Relaxed structures: Fd-3m HfMo2(100) on Im-3m W(111)

3 cells of HfMo2(100) on 5 of W(111), with [001] along [1-21]; the film is strained by +2.7% and −1.2% in the plane and −0.8% along its normal. The learned potential PET-MAD placed the film on the substrate, for up to three pairs of terminations. DFT then relaxed up to 6 Å on each side of the interface, with the rest of the substrate held and the rest of the film rigid, and the same atoms of each slab alone.

The interface (21 Hf, 42 Mo and 65 W atoms), relaxed in r2SCAN+rVV10:
128
Lattice="0 7.7376 0 -11.1682 -3.8688 0 0 0 38.4" pbc="T T F"
W -8.93 -0.004 7.353
W -4.463 -0.004 7.353
W -11.163 3.865 7.353
W -6.696 3.865 7.353
W -2.229 3.865 7.353
W -8.928 -2.583 8.084
W -11.162 1.286 8.084
W -6.694 1.286 8.084
W -2.227 1.286 8.084
W -4.461 5.154 8.084
W -11.164 -1.295 8.871
W -6.697 -1.295 8.871
W -8.93 2.573 8.871
W -4.463 2.573 8.871
W -2.229 6.442 8.871
W -8.931 -0.002 9.841
W -4.463 -0.002 9.841
W -11.164 3.867 9.841
W -6.697 3.867 9.841
W -2.23 3.867 9.841
W -8.932 -2.581 10.757
W -11.165 1.288 10.757
W -6.698 1.288 10.757
W -2.231 1.288 10.757
W -4.464 5.157 10.757
W -11.166 -1.29 11.667
W -6.699 -1.29 11.667
W -8.933 2.579 11.667
W -4.465 2.579 11.667
W -2.232 6.447 11.667
W -8.935 0 12.589
W -4.467 0 12.589
W 0 0 12.589
W -6.701 3.869 12.589
W -2.234 3.869 12.589
W -8.925 -2.579 13.501
W -6.689 1.295 13.532
W -2.242 1.298 13.512
W -4.47 5.163 13.526
W -0.001 5.158 13.495
W -11.166 -1.292 14.376
W -6.685 -1.285 14.426
W -8.92 2.582 14.392
W -4.476 2.584 14.444
W -2.25 6.457 14.406
W -8.917 0.011 15.303
W -2.257 3.88 15.318
W -0.009 7.726 15.292
W -4.474 0.014 15.352
W -6.682 3.868 15.36
W -8.905 -2.578 16.18
W -11.164 1.278 16.173
W -2.252 1.294 16.22
W -6.681 1.311 16.318
W -4.471 5.172 16.273
W -0.001 2.554 17.02
W -8.917 2.573 17.093
W -6.682 -1.255 17.155
W -2.263 6.479 17.153
W -4.464 2.589 17.28
W -11.146 3.831 17.938
W -2.233 3.907 17.929
W -8.956 -0.023 18.042
W -4.435 0.019 18.114
W -6.654 3.949 18.145
Mo -8.866 -2.576 18.817
Mo -0.063 5.139 18.817
Mo -2.171 1.155 19
Mo -4.51 5.28 19.105
Mo -8.361 2.045 19.557
Mo -0.052 2.488 19.609
Hf -6.685 -0.504 20.057
Mo -2.164 6.329 20.173
Hf -2.842 3.445 20.508
Hf -10.468 3.577 20.646
Mo -5.662 2.475 20.682
Mo -3.936 0.479 20.881
Mo -7.413 4.288 20.969
Mo -9.323 -1.305 21.229
Mo -0.005 4.512 21.326
Hf -4.741 5.389 22.03
Hf -8.394 1.561 22.191
Hf -1.077 1.589 22.17
Mo -5.643 0.576 22.88
Mo -3.882 2.463 22.95
Mo -7.454 -1.368 22.951
Mo -2.001 4.523 23.004
Mo -0.194 6.392 23.043
Mo -9.313 4.48 23.068
Hf -10.31 -0.365 23.946
Hf -2.94 -0.369 23.889
Hf -6.555 3.477 23.862
Mo -5.669 -1.343 24.841
Mo -7.529 0.59 24.84
Mo -0.084 0.59 24.84
Mo -9.392 2.526 24.841
Mo -1.946 2.526 24.841
Mo -3.807 4.459 24.84
Hf -8.46 -2.311 25.777
Hf -4.737 1.558 25.777
Hf -1.015 5.427 25.777
Mo -9.393 0.595 26.704
Mo -1.947 0.595 26.704
Mo -7.528 2.52 26.704
Mo -0.082 2.52 26.704
Mo -5.67 4.464 26.704
Mo -3.805 6.388 26.704
Hf -6.598 -0.374 27.633
Hf -10.32 3.495 27.633
Hf -2.875 3.495 27.633
Mo -3.814 0.579 28.547
Mo -7.537 4.448 28.547
Mo -0.092 4.448 28.547
Mo -9.381 -1.335 28.552
Mo -5.658 2.534 28.552
Mo -1.935 6.402 28.552
Hf -8.46 1.561 29.459
Hf -1.015 1.561 29.459
Hf -4.738 5.43 29.459
Mo -7.501 -1.264 30.365
Mo -5.718 0.515 30.366
Mo -3.778 2.605 30.365
Mo -9.441 4.384 30.366
Mo -1.995 4.384 30.366
Mo -0.056 6.474 30.365
Hf -10.331 -0.369 31.104
Hf -2.885 -0.369 31.104
Hf -6.608 3.5 31.104

The strained slab of Fd-3m HfMo2(100) alone (21 Hf and 42 Mo atoms), relaxed in r2SCAN+rVV10:
63
Lattice="0 7.7376 0 -11.1682 -3.8688 0 0 0 25.6" pbc="T T F"
Mo -9.251 0.817 6.981
Mo -1.814 0.819 6.969
Mo -7.633 2.302 6.965
Mo -0.191 2.302 6.977
Mo -5.563 4.695 6.985
Mo -3.884 6.149 6.981
Hf -6.574 -0.367 7.822
Hf -10.308 3.493 7.817
Hf -2.869 3.486 7.824
Mo -9.365 -1.352 8.677
Mo -3.802 0.603 8.681
Mo -5.641 2.514 8.681
Mo -7.522 4.474 8.678
Mo -0.082 4.472 8.677
Mo -1.926 6.383 8.675
Hf -8.445 1.558 9.682
Hf -1 1.559 9.683
Hf -4.723 5.426 9.684
Mo -7.521 -1.335 10.569
Mo -5.649 0.582 10.573
Mo -3.797 2.535 10.575
Mo -9.372 4.453 10.567
Mo -1.924 4.452 10.569
Mo -0.074 6.401 10.568
Hf -10.307 -0.375 11.523
Hf -2.86 -0.377 11.524
Hf -6.585 3.494 11.525
Mo -5.654 -1.343 12.444
Mo -7.515 0.591 12.443
Mo -0.069 0.591 12.443
Mo -9.377 2.526 12.444
Mo -1.931 2.526 12.444
Mo -3.792 4.46 12.443
Hf -8.446 -2.311 13.379
Hf -4.723 1.558 13.379
Hf -1 5.427 13.379
Mo -9.378 0.595 14.307
Mo -1.933 0.595 14.307
Mo -7.513 2.52 14.307
Mo -0.068 2.52 14.307
Mo -5.655 4.464 14.307
Mo -3.791 6.389 14.307
Hf -6.583 -0.373 15.236
Hf -10.306 3.496 15.236
Hf -2.86 3.496 15.236
Mo -9.366 -1.335 16.155
Mo -3.8 0.58 16.15
Mo -5.644 2.534 16.155
Mo -7.523 4.449 16.15
Mo -0.077 4.449 16.15
Mo -1.921 6.403 16.155
Hf -8.446 1.562 17.061
Hf -1 1.562 17.061
Hf -4.723 5.43 17.061
Mo -7.487 -1.263 17.968
Mo -5.703 0.516 17.969
Mo -3.764 2.606 17.968
Mo -9.426 4.385 17.969
Mo -1.981 4.385 17.969
Mo -0.041 6.474 17.968
Hf -10.316 -0.369 18.707
Hf -2.87 -0.369 18.707
Hf -6.593 3.5 18.707

The interface (21 Hf, 42 Mo and 65 W atoms), relaxed in r2SCAN+rVV10:
128
Lattice="0 7.7376 0 -11.1682 -3.8688 0 0 0 38.4" pbc="T T F"
W -8.93 -0.004 7.209
W -4.463 -0.004 7.209
W -11.163 3.865 7.209
W -6.696 3.865 7.209
W -2.229 3.865 7.209
W -8.928 -2.583 7.939
W -11.162 1.286 7.939
W -6.694 1.286 7.939
W -2.227 1.286 7.939
W -4.461 5.154 7.939
W -11.164 -1.295 8.727
W -6.697 -1.295 8.727
W -8.93 2.573 8.727
W -4.463 2.573 8.727
W -2.229 6.442 8.727
W -8.931 -0.002 9.697
W -4.463 -0.002 9.697
W -11.164 3.867 9.697
W -6.697 3.867 9.697
W -2.23 3.867 9.697
W -8.932 -2.581 10.613
W -11.165 1.288 10.613
W -6.698 1.288 10.613
W -2.231 1.288 10.613
W -4.464 5.157 10.613
W -11.166 -1.29 11.523
W -6.699 -1.29 11.523
W -8.933 2.579 11.523
W -4.465 2.579 11.523
W -2.232 6.447 11.523
W -8.935 0 12.445
W -4.467 0 12.445
W 0 0 12.445
W -6.701 3.869 12.445
W -2.234 3.869 12.445
W -8.932 -2.572 13.378
W -11.163 1.293 13.36
W -6.703 1.296 13.38
W -2.231 1.288 13.359
W -4.472 5.158 13.354
W -11.16 -1.285 14.261
W -6.711 -1.286 14.266
W -8.931 2.597 14.284
W -4.482 2.578 14.252
W -2.23 6.441 14.252
W -8.926 0.023 15.161
W -4.481 -0.009 15.172
W -11.151 3.871 15.177
W -6.734 3.88 15.207
W -2.226 3.858 15.154
W -2.243 1.271 16.021
W -4.493 5.157 16.016
W -8.938 -2.536 16.14
W -11.149 1.303 16.072
W -6.7 1.309 16.137
W -4.51 2.558 16.905
W -2.225 6.415 16.932
W -11.158 -1.29 17.009
W -6.702 -1.276 17.035
W -8.929 2.65 17.095
W -8.823 0.139 17.83
W -2.259 3.811 17.824
W -0.009 0.048 17.878
W -4.47 -0.066 17.974
W -6.808 3.922 18.022
Mo -4.49 5.051 18.589
Mo -11.007 1.084 18.709
Mo -2.332 1.273 18.68
Hf -9.029 -2.092 19.24
Hf -5.037 2.348 19.679
Hf -1.906 6.305 19.761
Mo -6.331 -0.555 19.966
Mo -8.026 1.451 19.983
Mo -9.926 3.115 20.25
Mo -0.6 1.39 20.426
Mo -2.317 3.397 20.521
Mo -4.502 5.491 20.886
Hf -7.086 4.189 21.238
Hf -10.761 0.384 21.395
Hf -3.405 0.516 21.469
Mo -7.99 -0.612 22.072
Mo -9.83 -2.548 22.178
Mo -6.234 1.302 22.165
Mo -0.532 7.191 22.289
Mo -4.305 3.286 22.375
Mo -2.414 5.269 22.409
Hf -8.91 2.295 23.112
Hf -1.45 2.342 23.235
Hf -5.294 -1.508 23.297
Mo -8.016 -2.54 24.105
Mo -9.806 -0.588 24.079
Mo -6.182 3.27 24.113
Mo -2.412 -0.556 24.167
Mo -4.313 1.369 24.16
Mo -0.517 5.224 24.151
Hf -10.787 -3.485 25.068
Hf -7.064 0.383 25.068
Hf -3.341 4.252 25.068
Mo -4.272 -0.583 26.003
Mo -9.857 1.351 26.003
Mo -2.412 1.351 26.003
Mo -7.995 3.286 26.003
Mo -0.55 3.286 26.003
Mo -6.134 5.219 26.003
Hf -8.92 -1.557 26.925
Hf -5.197 2.311 26.925
Hf -1.475 6.18 26.925
Mo -7.991 1.351 27.823
Mo -0.545 1.351 27.823
Mo -4.268 5.22 27.823
Mo -6.135 -0.582 27.899
Mo -9.858 3.287 27.899
Mo -2.413 3.287 27.899
Hf -10.784 0.379 28.785
Hf -3.338 0.379 28.785
Hf -7.061 4.247 28.785
Mo -9.861 -2.499 29.749
Mo -8.016 -0.582 29.725
Mo -6.138 1.369 29.749
Mo -4.294 3.287 29.725
Mo -2.415 5.238 29.749
Mo -0.571 7.155 29.725
Hf -5.161 -1.614 30.48
Hf -8.884 2.255 30.48
Hf -1.439 2.255 30.48
Mo -9.842 -0.633 31.243
Mo -2.397 -0.633 31.243
Mo -6.12 3.236 31.243

The strained slab of Fd-3m HfMo2(100) alone (21 Hf and 42 Mo atoms), relaxed in r2SCAN+rVV10:
63
Lattice="0 7.7376 0 -11.1682 -3.8688 0 0 0 25.92" pbc="T T F"
Mo -3.523 4.446 6.528
Mo -2.645 1.212 6.969
Mo -0.43 3.365 6.993
Hf -8.975 -1.494 7.727
Hf -5.242 2.448 7.725
Hf -1.637 6.177 7.716
Mo -0.583 1.32 8.303
Mo -6.267 -0.414 8.447
Mo -8.147 1.434 8.448
Mo -2.484 3.316 8.403
Mo -9.841 3.206 8.473
Mo -4.472 5.394 8.524
Hf -10.831 0.442 9.443
Hf -3.461 0.447 9.451
Hf -7.172 4.279 9.466
Mo -9.937 -2.534 10.336
Mo -8.078 -0.56 10.337
Mo -6.229 1.42 10.343
Mo -0.614 7.168 10.337
Mo -4.349 3.37 10.396
Mo -2.503 5.271 10.397
Hf -5.299 -1.504 11.294
Hf -9.003 2.337 11.276
Hf -1.556 2.351 11.274
Mo -8.077 -2.496 12.231
Mo -9.928 -0.576 12.207
Mo -2.477 -0.534 12.222
Mo -4.357 1.39 12.23
Mo -6.227 3.311 12.22
Mo -0.619 5.237 12.236
Hf -10.861 -3.463 13.153
Hf -7.138 0.406 13.153
Hf -3.415 4.275 13.153
Mo -4.346 -0.561 14.088
Mo -9.931 1.373 14.088
Mo -2.486 1.373 14.088
Mo -8.069 3.308 14.088
Mo -0.624 3.308 14.088
Mo -6.208 5.242 14.088
Hf -8.994 -1.535 15.01
Hf -5.272 2.334 15.01
Hf -1.549 6.202 15.01
Mo -8.065 1.373 15.908
Mo -0.619 1.373 15.908
Mo -4.342 5.242 15.908
Mo -6.209 -0.56 15.983
Mo -9.932 3.309 15.983
Mo -2.487 3.309 15.983
Hf -10.858 0.401 16.869
Hf -3.412 0.401 16.869
Hf -7.135 4.27 16.869
Mo -9.935 -2.477 17.834
Mo -8.09 -0.56 17.81
Mo -6.212 1.392 17.834
Mo -4.368 3.309 17.81
Mo -2.489 5.26 17.834
Mo -0.645 7.178 17.81
Hf -5.235 -1.591 18.565
Hf -8.958 2.278 18.565
Hf -1.513 2.278 18.565
Mo -9.917 -0.611 19.328
Mo -2.471 -0.611 19.328
Mo -6.194 3.258 19.328

The interface (21 Hf, 42 Mo and 65 W atoms), relaxed in r2SCAN+rVV10:
128
Lattice="0 7.7376 0 -11.1682 -3.8688 0 0 0 38.4" pbc="T T F"
W -8.93 -0.004 7.381
W -4.463 -0.004 7.381
W -11.163 3.865 7.381
W -6.696 3.865 7.381
W -2.229 3.865 7.381
W -8.928 -2.583 8.111
W -11.162 1.286 8.111
W -6.694 1.286 8.111
W -2.227 1.286 8.111
W -4.461 5.154 8.111
W -11.164 -1.295 8.899
W -6.697 -1.295 8.899
W -8.93 2.573 8.899
W -4.463 2.573 8.899
W -2.229 6.442 8.899
W -8.931 -0.002 9.868
W -4.463 -0.002 9.868
W -11.164 3.867 9.868
W -6.697 3.867 9.868
W -2.23 3.867 9.868
W -8.932 -2.581 10.784
W -11.165 1.288 10.784
W -6.698 1.288 10.784
W -2.231 1.288 10.784
W -4.464 5.157 10.784
W -11.166 -1.29 11.694
W -6.699 -1.29 11.694
W -8.933 2.579 11.694
W -4.465 2.579 11.694
W -2.232 6.447 11.694
W -8.935 0 12.617
W -4.467 0 12.617
W 0 0 12.617
W -6.701 3.869 12.617
W -2.234 3.869 12.617
W -8.938 -2.57 13.535
W -6.702 1.291 13.533
W -2.218 1.295 13.537
W -4.456 5.159 13.533
W 0.001 5.162 13.543
W -6.692 -1.281 14.422
W -8.938 2.584 14.444
W -4.448 2.576 14.409
W -0.002 2.59 14.45
W -2.221 6.449 14.428
W -11.162 -3.852 15.349
W -4.453 -0.005 15.312
W -6.705 3.879 15.301
W -8.938 0.017 15.354
W -2.216 3.879 15.385
W -8.905 -2.551 16.242
W -4.439 5.177 16.25
W -6.708 1.254 16.271
W -2.204 1.284 16.28
W 0.001 5.173 16.281
W -4.45 2.57 17.023
W -6.683 -1.297 17.168
W -8.935 2.614 17.231
W -0.007 2.603 17.24
W -2.213 6.455 17.161
W -4.436 -0.174 17.929
W -6.622 3.807 17.876
W -8.895 0.095 17.997
W -11.088 -3.763 18.055
W -2.385 3.783 18.119
Hf -8.594 -2.405 19.188
Hf -0.377 5.311 19.231
Hf -4.619 1.857 19.589
Mo -1.782 0.729 19.688
Mo -7.508 2.43 19.843
Mo -5.317 4.702 19.851
Mo -3.343 6.322 19.895
Mo -0.015 2.467 20.009
Mo -9.046 0.639 20.419
Hf -6.365 -0.443 20.825
Hf -10.163 3.533 21.029
Hf -2.572 3.556 21.039
Mo -7.273 4.469 21.8
Mo -3.539 0.568 21.87
Mo -5.512 2.621 21.942
Mo -1.711 6.449 21.868
Mo -9.194 -1.4 21.952
Mo -11.073 0.606 22.019
Hf -0.828 1.563 22.813
Hf -4.503 5.454 22.784
Hf -8.223 1.589 22.888
Mo -7.282 -1.342 23.735
Mo -5.442 0.591 23.745
Mo -3.6 2.526 23.767
Mo -11.043 2.565 23.78
Mo -9.154 4.478 23.759
Mo -1.732 4.465 23.796
Hf -10.101 -0.367 24.693
Hf -2.655 -0.366 24.693
Hf -6.378 3.502 24.693
Mo -11.032 -3.269 25.628
Mo -5.449 -1.333 25.629
Mo -7.309 0.6 25.628
Mo -9.171 2.535 25.629
Mo -1.726 2.535 25.629
Mo -3.587 4.469 25.628
Hf -8.24 -2.3 26.56
Hf -4.517 1.568 26.56
Hf -0.794 5.437 26.56
Mo -11.028 -1.342 27.502
Mo -9.175 0.605 27.498
Mo -1.729 0.605 27.498
Mo -7.306 2.527 27.502
Mo -5.452 4.474 27.498
Mo -3.583 6.396 27.502
Hf -6.378 -0.367 28.384
Hf -10.1 3.502 28.384
Hf -2.655 3.502 28.384
Mo -9.161 -1.324 29.367
Mo -11.028 0.59 29.363
Mo -3.582 0.59 29.363
Mo -5.439 2.545 29.367
Mo -7.305 4.459 29.363
Mo -1.716 6.414 29.367
Hf -8.24 1.568 30.218
Hf -0.794 1.568 30.218
Hf -4.517 5.437 30.218
Mo -7.231 -1.181 31.078
Mo -5.561 0.422 31.051
Mo -10.954 2.688 31.078
Mo -3.508 2.688 31.078
Mo -9.284 4.291 31.051
Mo -1.839 4.291 31.051

The strained slab of Fd-3m HfMo2(100) alone (21 Hf and 42 Mo atoms), relaxed in r2SCAN+rVV10:
63
Lattice="0 7.7376 0 -11.1682 -3.8688 0 0 0 25.6" pbc="T T F"
Hf -8.184 -2.257 6.95
Hf -4.46 1.602 6.955
Hf -0.728 5.454 6.95
Mo -10.984 -1.409 7.683
Mo -9.097 0.736 7.68
Mo -1.656 0.739 7.695
Mo -7.262 2.458 7.698
Mo -5.355 4.624 7.675
Mo -3.556 6.316 7.673
Hf -6.318 -0.337 8.623
Hf -10.042 3.532 8.625
Hf -2.598 3.533 8.623
Mo -9.129 -1.308 9.461
Mo -10.955 0.634 9.46
Mo -3.511 0.636 9.461
Mo -5.405 2.561 9.462
Mo -7.231 4.504 9.453
Mo -1.684 6.43 9.455
Hf -8.182 1.598 10.417
Hf -0.735 1.598 10.417
Hf -4.458 5.467 10.415
Mo -7.266 -1.307 11.349
Mo -5.374 0.629 11.352
Mo -10.989 2.564 11.351
Mo -3.543 2.566 11.352
Mo -9.096 4.5 11.352
Mo -1.652 4.503 11.35
Hf -10.042 -0.336 12.274
Hf -2.597 -0.337 12.274
Hf -6.32 3.532 12.274
Mo -10.974 -3.239 13.208
Mo -5.39 -1.303 13.209
Mo -7.251 0.63 13.208
Mo -9.113 2.565 13.209
Mo -1.668 2.565 13.209
Mo -3.528 4.499 13.208
Hf -8.182 -2.27 14.141
Hf -4.459 1.598 14.141
Hf -0.736 5.467 14.141
Mo -10.97 -1.312 15.082
Mo -9.117 0.635 15.078
Mo -1.671 0.635 15.078
Mo -7.247 2.557 15.082
Mo -5.394 4.504 15.078
Mo -3.525 6.426 15.082
Hf -6.319 -0.337 15.965
Hf -10.042 3.531 15.965
Hf -2.597 3.532 15.965
Mo -9.103 -1.294 16.948
Mo -10.97 0.62 16.943
Mo -3.524 0.62 16.943
Mo -5.38 2.575 16.948
Mo -7.247 4.489 16.943
Mo -1.658 6.444 16.948
Hf -8.182 1.598 17.798
Hf -0.736 1.598 17.798
Hf -4.459 5.467 17.798
Mo -5.503 0.452 18.631
Mo -9.226 4.321 18.631
Mo -1.78 4.321 18.631
Mo -7.173 -1.151 18.658
Mo -10.895 2.718 18.658
Mo -3.45 2.718 18.658
